Relaxed structures from a DFT study of the Σ65 (810)[001] symmetric tilt grain boundary in fcc Cu

They can include metastable forms and reference structures, such as a clean host or a free molecule. Learned potentials proposed many of the starting structures, and made any amorphous part.

One form of the boundary (Cu102), relaxed in r2SCAN:
102
Lattice="3.5757 0 0 -1.7878 14.4139 0 0 0 22.8922" pbc="T T T"
Cu 0 9.698 0.167
Cu 1.788 8.023 0.337
Cu 0 6.391 0.514
Cu 1.788 4.716 0.684
Cu 0 2.942 0.873
Cu 1.788 1.072 1.108
Cu 1.788 13.57 1.386
Cu 0 11.685 1.702
Cu 1.788 9.911 2.004
Cu 0 8.259 2.253
Cu 1.788 6.622 2.424
Cu 0 4.92 2.518
Cu 1.788 3.148 2.604
Cu 0 1.29 2.76
Cu 0 13.81 3.014
Cu 1.788 11.908 3.383
Cu 0 10.141 3.886
Cu 1.788 8.542 4.232
Cu 1.788 5.065 4.345
Cu 0 6.829 4.314
Cu 1.788 1.511 4.411
Cu 0 3.296 4.365
Cu 1.788 14.017 4.627
Cu 0 12.21 4.986
Cu 0 1.6 6.148
Cu 1.788 3.349 6.148
Cu 0 5.117 6.148
Cu 1.788 6.915 6.148
Cu 0 8.767 6.148
Cu 1.788 10.619 6.148
Cu 0 14.292 6.148
Cu 0 12.21 7.311
Cu 1.788 14.017 7.67
Cu 1.788 1.511 7.886
Cu 0 3.296 7.932
Cu 1.788 5.065 7.951
Cu 0 6.829 7.983
Cu 1.788 8.542 8.065
Cu 0 10.141 8.411
Cu 1.788 11.908 8.914
Cu 0 13.81 9.283
Cu 0 1.29 9.536
Cu 1.788 3.148 9.693
Cu 0 4.92 9.779
Cu 1.788 6.622 9.873
Cu 0 8.259 10.044
Cu 1.788 9.911 10.293
Cu 0 11.685 10.595
Cu 1.788 13.57 10.91
Cu 1.788 1.072 11.189
Cu 0 2.942 11.424
Cu 1.788 4.716 11.613
Cu 0 6.391 11.783
Cu 1.788 8.023 11.96
Cu 0 9.698 12.13
Cu 1.788 11.472 12.319
Cu 0 13.342 12.554
Cu 0 0.844 12.832
Cu 1.788 2.729 13.148
Cu 0 4.503 13.45
Cu 1.788 6.154 13.699
Cu 0 7.792 13.87
Cu 1.788 9.494 13.964
Cu 0 11.266 14.05
Cu 1.788 13.124 14.206
Cu 1.788 0.604 14.46
Cu 0 2.506 14.829
Cu 1.788 4.273 15.332
Cu 0 5.872 15.678
Cu 1.788 7.585 15.76
Cu 0 9.348 15.791
Cu 1.788 11.118 15.811
Cu 0 12.903 15.857
Cu 0 0.397 16.073
Cu 1.788 2.204 16.432
Cu 1.788 0.122 17.595
Cu 0 3.794 17.595
Cu 1.788 5.647 17.595
Cu 0 7.499 17.595
Cu 1.788 9.297 17.595
Cu 0 11.065 17.595
Cu 1.788 12.814 17.595
Cu 1.788 2.204 18.757
Cu 0 0.397 19.116
Cu 0 12.903 19.332
Cu 1.788 7.585 19.429
Cu 0 9.348 19.398
Cu 1.788 11.118 19.378
Cu 0 5.872 19.511
Cu 1.788 4.273 19.857
Cu 0 2.506 20.36
Cu 1.788 0.604 20.729
Cu 1.788 13.124 20.983
Cu 0 11.266 21.139
Cu 1.788 9.494 21.225
Cu 0 7.792 21.319
Cu 1.788 6.154 21.49
Cu 0 4.503 21.739
Cu 1.788 2.729 22.041
Cu 0 0.844 22.357
Cu 0 13.342 22.635
Cu 1.788 11.472 22.87

One form of the boundary (Cu206), relaxed in r2SCAN:
206
Lattice="7.1513 0 0 1.7878 14.4139 0 0 0 23.0552" pbc="T T T"
Cu 7.153 9.847 0.25
Cu 3.577 9.865 0.261
Cu 1.79 8.194 0.469
Cu 5.363 8.191 0.467
Cu 3.575 6.544 0.619
Cu 7.154 6.559 0.632
Cu 1.787 4.861 0.725
Cu 5.367 4.87 0.737
Cu 3.568 3.113 0.84
Cu 7.161 3.11 0.839
Cu 1.789 1.284 0.977
Cu 5.365 1.262 1.033
Cu 1.758 13.786 1.267
Cu 5.398 13.786 1.268
Cu 7.155 11.889 1.556
Cu 3.579 11.847 1.745
Cu 1.774 10.068 2.126
Cu 5.384 10.066 2.125
Cu 3.578 8.399 2.375
Cu 7.156 8.439 2.444
Cu 1.782 6.745 2.532
Cu 5.376 6.747 2.533
Cu 1.792 3.273 2.616
Cu 5.365 3.272 2.616
Cu 3.578 5.028 2.582
Cu 7.156 5.016 2.581
Cu 3.573 1.49 2.683
Cu 7.159 1.491 2.684
Cu 3.579 14.071 2.812
Cu 7.155 14.026 2.929
Cu 1.66 12.172 3.227
Cu 5.499 12.17 3.227
Cu 3.582 10.207 4.039
Cu 7.157 10.457 4.205
Cu 1.791 1.622 4.428
Cu 5.368 1.605 4.425
Cu 3.581 3.346 4.417
Cu 7.154 3.351 4.419
Cu 1.801 5.096 4.415
Cu 5.359 5.097 4.415
Cu 7.156 6.837 4.41
Cu 3.581 6.891 4.399
Cu 1.74 8.634 4.399
Cu 5.422 8.636 4.399
Cu 1.832 14.27 4.469
Cu 5.327 14.269 4.469
Cu 3.58 12.447 4.628
Cu 5.77 12.174 5.591
Cu 8.541 12.176 5.591
Cu 7.155 14.159 6.018
Cu 3.578 14.238 6.141
Cu 3.583 1.569 6.194
Cu 7.15 1.569 6.194
Cu 1.792 3.32 6.227
Cu 5.366 3.324 6.223
Cu 3.578 5.071 6.236
Cu 7.157 5.069 6.243
Cu 1.799 6.822 6.268
Cu 5.36 6.822 6.269
Cu 7.156 8.531 6.333
Cu 3.58 8.566 6.305
Cu 1.774 10.162 6.721
Cu 5.386 10.161 6.722
Cu 3.58 11.966 7.077
Cu 7.155 12.025 7.472
Cu 1.759 13.865 7.629
Cu 5.398 13.865 7.627
Cu 1.79 1.404 7.926
Cu 5.366 1.369 7.875
Cu 3.578 3.199 8.017
Cu 7.153 3.198 8.018
Cu 1.79 4.945 8.088
Cu 5.366 4.95 8.082
Cu 3.577 6.64 8.161
Cu 7.155 6.646 8.164
Cu 1.797 8.28 8.324
Cu 5.359 8.279 8.326
Cu 3.577 9.955 8.543
Cu 7.154 9.925 8.591
Cu 1.875 11.729 8.916
Cu 5.281 11.73 8.915
Cu 3.578 13.625 9.203
Cu 7.151 13.676 9.311
Cu 3.594 1.135 9.542
Cu 7.134 1.134 9.543
Cu 1.787 3.008 9.794
Cu 5.364 2.998 9.756
Cu 3.581 4.759 9.938
Cu 7.147 4.763 9.937
Cu 1.791 6.433 10.081
Cu 5.362 6.432 10.084
Cu 3.576 8.073 10.238
Cu 7.152 8.065 10.247
Cu 1.795 9.74 10.418
Cu 5.357 9.744 10.415
Cu 7.152 11.515 10.582
Cu 3.576 11.511 10.663
Cu 1.815 13.382 10.882
Cu 5.336 13.38 10.883
Cu 1.788 0.877 11.142
Cu 5.362 0.909 11.225
Cu 3.609 2.779 11.5
Cu 7.114 2.78 11.499
Cu 5.362 4.548 11.788
Cu 1.787 4.567 11.777
Cu 3.576 6.223 11.994
Cu 7.149 6.22 11.997
Cu 5.364 7.87 12.146
Cu 1.785 7.855 12.159
Cu 3.572 9.544 12.265
Cu 7.153 9.553 12.253
Cu 1.778 11.304 12.367
Cu 5.371 11.301 12.368
Cu 7.15 13.13 12.504
Cu 3.574 13.151 12.56
Cu 3.541 0.628 12.796
Cu 7.181 0.628 12.795
Cu 1.785 2.525 13.084
Cu 5.36 2.567 13.272
Cu 3.555 4.348 13.653
Cu 7.165 4.345 13.654
Cu 5.361 6.015 13.903
Cu 1.783 5.975 13.972
Cu 3.563 7.667 14.06
Cu 7.157 7.669 14.06
Cu 1.783 9.398 14.109
Cu 5.362 9.386 14.11
Cu 3.575 11.142 14.144
Cu 7.147 11.141 14.143
Cu 1.78 12.923 14.212
Cu 5.366 12.924 14.211
Cu 5.361 0.342 14.34
Cu 1.784 0.388 14.457
Cu 3.44 2.244 14.754
Cu 7.279 2.242 14.754
Cu 5.357 4.207 15.567
Cu 1.782 3.957 15.733
Cu 3.517 5.778 15.927
Cu 7.199 5.78 15.927
Cu 5.358 7.523 15.927
Cu 1.783 7.577 15.938
Cu 3.58 9.317 15.942
Cu 7.138 9.318 15.943
Cu 1.786 11.063 15.947
Cu 5.358 11.068 15.944
Cu 3.612 0.145 15.997
Cu 7.108 0.144 15.997
Cu 3.572 12.809 15.952
Cu 7.149 12.792 15.955
Cu 5.359 1.967 16.156
Cu 0.398 2.238 17.119
Cu 3.169 2.24 17.118
Cu 1.784 0.255 17.545
Cu 5.361 0.176 17.669
Cu 1.789 12.845 17.722
Cu 5.356 12.845 17.721
Cu 5.359 5.848 17.832
Cu 3.579 7.592 17.796
Cu 7.14 7.592 17.796
Cu 1.782 9.345 17.771
Cu 5.361 9.343 17.764
Cu 3.573 11.09 17.751
Cu 7.148 11.094 17.755
Cu 1.783 5.883 17.861
Cu 3.553 4.253 18.25
Cu 7.165 4.252 18.248
Cu 5.36 2.448 18.605
Cu 1.784 2.389 19
Cu 3.541 0.549 19.155
Cu 7.18 0.549 19.157
Cu 3.574 13.045 19.402
Cu 1.787 11.216 19.545
Cu 5.361 11.215 19.544
Cu 7.149 13.01 19.454
Cu 3.573 9.463 19.61
Cu 7.149 9.469 19.615
Cu 1.784 7.768 19.692
Cu 5.362 7.774 19.689
Cu 3.58 6.135 19.854
Cu 7.142 6.134 19.852
Cu 1.785 4.489 20.118
Cu 5.362 4.459 20.07
Cu 3.658 2.684 20.443
Cu 7.064 2.685 20.444
Cu 5.361 0.789 20.73
Cu 1.788 0.738 20.839
Cu 1.805 13.28 21.071
Cu 5.345 13.279 21.07
Cu 3.575 11.416 21.284
Cu 7.152 11.406 21.322
Cu 1.792 9.651 21.465
Cu 5.359 9.655 21.466
Cu 3.577 7.982 21.611
Cu 7.149 7.981 21.609
Cu 1.787 6.349 21.775
Cu 5.364 6.341 21.765
Cu 3.582 4.67 21.943
Cu 7.144 4.674 21.946
Cu 1.787 2.899 22.11
Cu 5.363 2.902 22.19
Cu 3.603 1.034 22.411
Cu 7.124 1.032 22.41
Cu 7.151 13.537 22.67
Cu 3.577 13.505 22.753
Cu 1.825 11.634 23.027
Cu 5.33 11.635 23.027

One form of the boundary (Cu206), relaxed in r2SCAN:
206
Lattice="7.1513 0 0 -1.7878 14.4139 0 0 0 23.0727" pbc="T T T"
Cu 1.787 11.51 -0.002
Cu 5.363 11.529 0.064
Cu 0.003 9.746 0.239
Cu 3.572 9.749 0.241
Cu 1.788 8.079 0.425
Cu 5.363 8.069 0.415
Cu 0.002 6.441 0.585
Cu 3.572 6.435 0.584
Cu 1.786 4.765 0.731
Cu 5.364 4.767 0.731
Cu 0 2.999 0.89
Cu 3.576 3.015 0.896
Cu 1.793 1.136 1.123
Cu 5.357 1.136 1.122
Cu 1.786 13.637 1.44
Cu 5.362 13.675 1.365
Cu 0.079 11.737 1.737
Cu 3.492 11.738 1.738
Cu 5.362 9.933 2.063
Cu 1.785 9.961 2.113
Cu 0.004 8.286 2.338
Cu 3.567 8.285 2.336
Cu 1.786 6.648 2.507
Cu 5.361 6.652 2.503
Cu 5.368 3.202 2.65
Cu -0.002 4.955 2.582
Cu 3.574 4.952 2.585
Cu 1.78 3.203 2.651
Cu -0.002 1.373 2.777
Cu 3.574 1.408 2.752
Cu -0.025 13.864 3.036
Cu 3.594 13.865 3.036
Cu 5.36 12.026 3.191
Cu 1.783 11.98 3.569
Cu -0.016 10.172 3.928
Cu 3.584 10.172 3.926
Cu 5.359 8.546 4.333
Cu -0.003 3.327 4.443
Cu 3.572 3.323 4.443
Cu 1.785 5.077 4.432
Cu 5.359 5.075 4.425
Cu 0.002 6.832 4.4
Cu 3.566 6.832 4.4
Cu 1.784 8.575 4.364
Cu 1.776 1.571 4.471
Cu 5.369 1.571 4.471
Cu 1.785 14.247 4.53
Cu 5.36 14.158 4.632
Cu -0.431 12.159 5.091
Cu 3.998 12.16 5.09
Cu 1.784 12.434 6.004
Cu -0.004 1.599 6.237
Cu 3.573 1.619 6.242
Cu 1.782 3.346 6.25
Cu 5.363 3.35 6.247
Cu 0.028 14.262 6.19
Cu 3.541 14.262 6.19
Cu 0.004 5.101 6.252
Cu 3.564 5.099 6.252
Cu 5.359 6.846 6.258
Cu 1.784 6.896 6.269
Cu -0.058 8.646 6.27
Cu 3.623 8.645 6.271
Cu 5.358 10.465 6.519
Cu 1.783 10.215 6.665
Cu -0.108 12.17 7.448
Cu 3.675 12.171 7.448
Cu 5.36 14.017 7.747
Cu 1.785 14.055 7.831
Cu 1.778 1.482 7.979
Cu 5.368 1.483 7.979
Cu -0.001 3.268 8.046
Cu 3.571 3.27 8.052
Cu 1.783 5.028 8.084
Cu 5.362 5.015 8.085
Cu -0.014 6.746 8.137
Cu 3.583 6.745 8.137
Cu 5.36 8.439 8.234
Cu 1.785 8.392 8.301
Cu -0.016 10.065 8.556
Cu 3.586 10.065 8.557
Cu 1.785 11.852 8.956
Cu 5.36 11.874 9.093
Cu -0.019 13.781 9.4
Cu 3.59 13.781 9.4
Cu -0.001 1.257 9.662
Cu 3.574 1.272 9.653
Cu 1.775 3.107 9.823
Cu 5.375 3.104 9.824
Cu -0.003 4.859 9.939
Cu 3.577 4.865 9.931
Cu 5.364 6.553 10.039
Cu 1.785 6.542 10.053
Cu -0.002 8.19 10.207
Cu 3.576 8.186 10.208
Cu 5.361 9.849 10.433
Cu 1.788 9.857 10.415
Cu 0.025 11.632 10.704
Cu 3.547 11.633 10.704
Cu 1.787 13.516 11.003
Cu 5.363 13.513 11.025
Cu 1.805 1.027 11.31
Cu 5.346 1.026 11.31
Cu 3.576 2.904 11.535
Cu 0.001 2.885 11.601
Cu 1.792 4.665 11.778
Cu 5.361 4.668 11.776
Cu 0.001 6.345 11.951
Cu 3.575 6.335 11.961
Cu 1.791 7.979 12.12
Cu 5.361 7.973 12.121
Cu -0.001 9.647 12.267
Cu 3.577 9.649 12.267
Cu 1.788 11.399 12.432
Cu 5.364 11.415 12.426
Cu 0.006 13.278 12.658
Cu 3.57 13.277 12.659
Cu 0.001 0.739 12.901
Cu 3.578 0.777 12.976
Cu 1.872 2.676 13.274
Cu 5.285 2.677 13.273
Cu 0.002 4.481 13.6
Cu 3.578 4.453 13.65
Cu 1.796 6.129 13.873
Cu 5.359 6.128 13.874
Cu 0.003 7.761 14.04
Cu 3.578 7.766 14.043
Cu 1.79 9.462 14.122
Cu 5.366 9.459 14.119
Cu -0.005 11.212 14.186
Cu 3.584 11.211 14.187
Cu 1.79 13.006 14.288
Cu 5.366 13.041 14.313
Cu 1.769 0.549 14.572
Cu 5.388 0.55 14.573
Cu 0.003 2.388 14.727
Cu 3.58 2.434 15.105
Cu 1.779 4.242 15.463
Cu 5.38 4.242 15.464
Cu 3.58 5.839 15.9
Cu 0.005 5.867 15.869
Cu 1.797 7.582 15.936
Cu 5.362 7.582 15.937
Cu 0.004 9.339 15.962
Cu 3.579 9.337 15.968
Cu 1.791 11.091 15.979
Cu 5.366 11.086 15.979
Cu -0.006 12.843 16.008
Cu 3.587 12.843 16.008
Cu 3.579 0.167 16.066
Cu 0.003 0.256 16.169
Cu 1.366 2.254 16.627
Cu 5.795 2.255 16.628
Cu 3.58 1.98 17.541
Cu 1.823 0.151 17.727
Cu 5.335 0.152 17.727
Cu 1.74 5.769 17.808
Cu 5.421 5.768 17.807
Cu 3.579 7.518 17.805
Cu 0.005 7.568 17.794
Cu 1.8 9.315 17.788
Cu 5.359 9.313 17.788
Cu 0.001 11.063 17.784
Cu 3.581 11.068 17.786
Cu 1.79 12.795 17.778
Cu 5.367 12.815 17.773
Cu 0.005 3.949 18.055
Cu 3.58 4.199 18.201
Cu 1.688 2.243 18.984
Cu 5.471 2.244 18.984
Cu 0.003 0.397 19.284
Cu 3.579 0.359 19.367
Cu -0.004 12.931 19.515
Cu 3.585 12.932 19.516
Cu 0.001 9.399 19.622
Cu 3.58 9.385 19.621
Cu 1.792 11.144 19.588
Cu 5.364 11.146 19.583
Cu 1.78 7.669 19.674
Cu 5.377 7.668 19.673
Cu 0.003 5.975 19.77
Cu 3.578 6.022 19.838
Cu 1.778 4.349 20.093
Cu 5.38 4.349 20.092
Cu 3.579 2.562 20.493
Cu 0.003 2.54 20.629
Cu 1.773 0.633 20.936
Cu 5.383 0.633 20.936
Cu 1.789 13.141 21.19
Cu 5.365 13.157 21.198
Cu -0.012 11.31 21.36
Cu 3.589 11.306 21.36
Cu 1.787 9.549 21.467
Cu 5.367 9.555 21.476
Cu 0 7.86 21.576
Cu 3.578 7.872 21.589
Cu 1.788 6.227 21.745
Cu 5.366 6.224 21.743
Cu 0.002 4.565 21.969
Cu 3.576 4.557 21.952
Cu 1.816 2.781 22.241
Cu 5.338 2.782 22.241
Cu 3.576 0.898 22.539
Cu 0.001 0.901 22.562
Cu 0.017 13.388 22.846
Cu 3.558 13.387 22.846

One form of the boundary (Cu108), relaxed in r2SCAN:
108
Lattice="3.5757 0 0 -1.7878 14.4139 0 0 0 24.2914" pbc="T T T"
Cu 0 7.364 0.02
Cu 1.788 5.514 0.24
Cu 0 3.674 0.491
Cu 1.788 1.863 0.768
Cu 0 0.111 1.037
Cu 0 12.861 1.278
Cu 1.788 11.197 1.469
Cu 0 9.46 1.596
Cu 1.788 7.66 1.721
Cu 0 5.792 1.904
Cu 1.788 3.919 2.15
Cu 0 2.034 2.484
Cu 1.788 0.275 2.942
Cu 1.788 13.103 3.291
Cu 1.788 9.639 3.421
Cu 0 11.401 3.369
Cu 1.788 6.057 3.533
Cu 0 7.859 3.467
Cu 0 4.12 3.755
Cu 1.788 2.313 4.088
Cu 0 0.741 5.243
Cu 1.788 4.407 5.243
Cu 0 6.152 5.243
Cu 1.788 7.926 5.243
Cu 0 9.703 5.243
Cu 1.788 11.491 5.243
Cu 0 13.323 5.243
Cu 1.788 2.313 6.397
Cu 0 4.12 6.731
Cu 1.788 6.057 6.953
Cu 0 7.859 7.019
Cu 1.788 9.639 7.065
Cu 0 11.401 7.117
Cu 1.788 13.103 7.195
Cu 1.788 0.275 7.543
Cu 0 2.034 8.002
Cu 1.788 3.919 8.335
Cu 0 5.792 8.581
Cu 1.788 7.66 8.765
Cu 0 9.46 8.89
Cu 1.788 11.197 9.016
Cu 0 12.861 9.207
Cu 0 0.111 9.449
Cu 1.788 1.863 9.717
Cu 0 3.674 9.994
Cu 1.788 5.514 10.246
Cu 0 7.364 10.466
Cu 1.788 9.198 10.671
Cu 0 10.971 10.88
Cu 1.788 12.698 11.101
Cu 1.788 0 11.316
Cu 0 1.716 11.53
Cu 1.788 3.443 11.752
Cu 0 5.216 11.96
Cu 1.788 7.05 12.165
Cu 0 8.9 12.385
Cu 1.788 10.74 12.637
Cu 0 12.551 12.914
Cu 1.788 14.303 13.183
Cu 1.788 1.553 13.424
Cu 0 3.217 13.615
Cu 1.788 4.954 13.741
Cu 0 6.754 13.867
Cu 1.788 8.622 14.05
Cu 0 10.495 14.296
Cu 1.788 12.38 14.63
Cu 0 14.139 15.088
Cu 0 1.311 15.436
Cu 1.788 3.013 15.515
Cu 0 4.775 15.567
Cu 1.788 6.555 15.612
Cu 0 8.357 15.679
Cu 1.788 10.294 15.9
Cu 0 12.101 16.234
Cu 1.788 1.091 17.389
Cu 0 2.923 17.389
Cu 1.788 4.711 17.389
Cu 0 6.488 17.389
Cu 1.788 8.262 17.389
Cu 0 10.007 17.389
Cu 1.788 13.673 17.389
Cu 0 12.101 18.543
Cu 1.788 10.294 18.877
Cu 0 8.357 19.098
Cu 0 4.775 19.21
Cu 1.788 6.555 19.165
Cu 0 1.311 19.341
Cu 1.788 3.013 19.262
Cu 0 14.139 19.689
Cu 1.788 12.38 20.147
Cu 0 10.495 20.481
Cu 1.788 8.622 20.727
Cu 0 6.754 20.91
Cu 1.788 4.954 21.036
Cu 0 3.217 21.162
Cu 1.788 1.553 21.353
Cu 1.788 14.303 21.595
Cu 0 12.551 21.863
Cu 1.788 10.74 22.14
Cu 0 8.9 22.392
Cu 1.788 7.05 22.612
Cu 0 5.216 22.817
Cu 1.788 3.443 23.025
Cu 0 1.716 23.247
Cu 1.788 0 23.461
Cu 1.788 12.698 23.676
Cu 0 10.971 23.898
Cu 1.788 9.198 24.106

One form of the boundary (Cu102), relaxed in r2SCAN:
102
Lattice="3.5757 0 0 -1.7878 14.4139 0 0 0 23.0111" pbc="T T T"
Cu 0.894 12.223 0.05
Cu -0.894 10.39 0.194
Cu 0.894 8.646 0.309
Cu 2.682 6.981 0.473
Cu 0.894 5.33 0.717
Cu 2.682 3.59 1.011
Cu 0.894 1.758 1.307
Cu 0.894 14.293 1.542
Cu -0.894 12.428 1.754
Cu 0.894 10.606 1.97
Cu -0.894 8.87 2.174
Cu 0.894 7.207 2.375
Cu 2.682 5.544 2.577
Cu 0.894 3.808 2.78
Cu 2.682 1.986 2.996
Cu 0.894 0.121 3.209
Cu 0.894 12.656 3.443
Cu -0.894 10.824 3.739
Cu 0.894 9.084 4.034
Cu -0.894 7.433 4.278
Cu 0.894 5.768 4.442
Cu 2.682 4.024 4.557
Cu 0.894 2.191 4.7
Cu 2.682 0.326 4.899
Cu -0.894 12.917 5.106
Cu 0.894 11.063 5.448
Cu -0.894 9.314 5.931
Cu 0.894 7.697 6.232
Cu 0.894 4.19 6.344
Cu 2.682 5.969 6.308
Cu 2.682 2.389 6.387
Cu 0.894 0.489 6.568
Cu 0.894 13.095 6.876
Cu -0.894 11.418 7.012
Cu 2.682 0.727 8.128
Cu 0.894 2.473 8.128
Cu 2.682 4.251 8.128
Cu 0.894 6.054 8.128
Cu -0.894 7.913 8.128
Cu 0.894 9.808 8.128
Cu -0.894 11.418 9.244
Cu 0.894 13.095 9.38
Cu 0.894 0.489 9.688
Cu 2.682 2.389 9.869
Cu 0.894 4.19 9.912
Cu 2.682 5.969 9.948
Cu 0.894 7.697 10.024
Cu -0.894 9.314 10.325
Cu 0.894 11.063 10.808
Cu -0.894 12.917 11.15
Cu 2.682 0.326 11.357
Cu 0.894 2.191 11.556
Cu 2.682 4.024 11.699
Cu 0.894 5.768 11.814
Cu -0.894 7.433 11.978
Cu 0.894 9.084 12.222
Cu -0.894 10.824 12.517
Cu 0.894 12.656 12.813
Cu 0.894 0.121 13.047
Cu 2.682 1.986 13.259
Cu 0.894 3.808 13.476
Cu 2.682 5.544 13.679
Cu 0.894 7.207 13.881
Cu -0.894 8.87 14.082
Cu 0.894 10.606 14.285
Cu -0.894 12.428 14.502
Cu 0.894 14.293 14.714
Cu 0.894 1.758 14.948
Cu 2.682 3.59 15.245
Cu 0.894 5.33 15.539
Cu 2.682 6.981 15.783
Cu 0.894 8.646 15.947
Cu -0.894 10.39 16.062
Cu 0.894 12.223 16.206
Cu -0.894 14.088 16.405
Cu 2.682 1.496 16.612
Cu 0.894 3.351 16.953
Cu 2.682 5.1 17.436
Cu 0.894 6.717 17.737
Cu -0.894 8.445 17.814
Cu 0.894 10.223 17.849
Cu -0.894 12.025 17.892
Cu 0.894 13.925 18.073
Cu 0.894 1.319 18.381
Cu 2.682 2.996 18.517
Cu 0.894 4.606 19.633
Cu 2.682 6.501 19.633
Cu 0.894 8.36 19.633
Cu -0.894 10.163 19.633
Cu 0.894 11.941 19.633
Cu -0.894 13.687 19.633
Cu 2.682 2.996 20.75
Cu 0.894 1.319 20.886
Cu 0.894 13.925 21.194
Cu 0.894 10.223 21.418
Cu -0.894 12.025 21.375
Cu 0.894 6.717 21.529
Cu -0.894 8.445 21.453
Cu 2.682 5.1 21.831
Cu 0.894 3.351 22.314
Cu 2.682 1.496 22.655
Cu -0.894 14.088 22.862
